Relaxed surfaces of LaMg2Bi2 (P-3m1)

Miller indices refer to the conventional cell with roughly a = 4.7 Å, c = 7.6 Å. A slab's termination, or an adsorbate's site, needn't be the most stable one. Unless it was free, the lattice is the bulk crystal's, which may come from another functional.

A (10-11) slab (8 Bi, 4 La and 8 Mg atoms), relaxed in PBEsol:
20
Lattice="4.7961 0 0 2.3981 8.6304 0 0 0 28.7936" pbc="T T F"
Bi 4.796 0.514 8.678
Bi 2.398 4.576 9.079
La 4.796 6.785 9.202
Mg 4.796 3.287 9.924
Mg 2.398 1.527 10.193
Mg 2.398 8.309 11.466
Bi 4.796 6.928 12.379
La 2.398 4.568 12.551
Bi 4.796 2.315 12.833
Mg 2.398 0.95 13.63
Mg 4.796 6.316 15.164
Bi 2.398 4.951 15.96
La 4.796 2.698 16.243
Bi 2.398 0.338 16.414
Mg 2.398 7.588 17.327
Mg 4.796 5.739 18.6
Mg 2.398 3.979 18.869
La 2.398 0.481 19.592
Bi 4.796 2.69 19.714
Bi 2.398 6.753 20.116

A (0001) slab (4 Bi, 2 La and 4 Mg atoms), relaxed in PBEsol:
10
Lattice="4.7961 0 0 -2.3981 4.1535 0 0 0 28.6568" pbc="T T F"
Mg 2.398 1.385 8.149
Bi 0 2.769 8.541
La 0 0 10.525
Bi 2.398 1.385 12.4
Mg 0 2.769 13.28
Mg 2.398 1.385 15.376
Bi 0 2.769 16.257
La 0 0 18.131
Bi 2.398 1.385 20.116
Mg 0 2.769 20.507

A (11-21) slab (12 Bi, 6 La and 12 Mg atoms), relaxed in PBEsol:
30
Lattice="8.3071 0 0 4.1535 7.9362 0 0 0 28.717" pbc="T T F"
Bi 6.866 4.832 8.075
Mg 8.289 2.277 8.685
La 4.267 6.486 8.918
Bi 5.656 0.375 9.021
Mg 2.713 1.023 9.206
Mg 5.474 3.182 9.989
Bi 2.688 3.972 10.255
La 8.345 5.78 10.794
Bi 5.584 7.553 11.623
Mg 6.891 0.493 11.652
Mg 1.431 2.45 12.374
Bi 6.953 3.323 12.619
La 4.138 4.998 13.193
Bi 9.684 6.815 13.728
Mg 6.922 7.637 14.155
Mg 5.539 1.714 14.562
Bi 2.776 2.536 14.989
La 8.322 4.353 15.524
Bi 5.508 6.028 16.098
Mg 11.029 6.901 16.343
Mg 1.416 0.922 17.065
Bi 6.877 1.798 17.094
La 4.115 3.571 17.923
Bi 9.772 5.379 18.462
Mg 6.987 6.169 18.728
Mg 5.594 0.391 19.511
Bi 2.651 1.04 19.696
La 8.194 2.865 19.799
Mg 4.172 7.074 20.032
Bi 5.595 4.518 20.642

A (10-12) slab (12 Bi, 6 La and 12 Mg atoms), relaxed in PBEsol:
30
Lattice="4.7961 0 0 0 11.2357 0 0 0 30.5332" pbc="T T F"
Mg 0 0.88 7.882
Bi 2.398 2.68 7.87
Mg 0 9.108 8.056
La 0 4.79 8.391
Bi 2.398 7.244 8.463
Mg 2.398 9.247 10.652
Bi 0 10.955 10.708
La 2.398 1.902 11.07
Mg 2.398 5.898 11.066
Bi 0 4.247 11.551
Bi 2.398 7.899 13.31
Mg 0 6.299 13.663
La 0 10.121 13.918
Mg 0 2.805 14.056
Bi 2.398 1.206 14.35
Bi 0 4.863 16.183
Mg 2.398 3.264 16.477
La 2.398 7.183 16.615
Mg 2.398 11.005 16.87
Bi 0 9.406 17.223
Bi 2.398 1.822 18.982
Mg 0 0.171 19.467
La 0 4.167 19.463
Bi 2.398 6.349 19.825
Mg 0 8.057 19.881
La 2.398 1.278 22.142
Bi 0 10.06 22.07
Mg 2.398 8.197 22.477
Bi 0 3.389 22.663
Mg 2.398 5.189 22.651
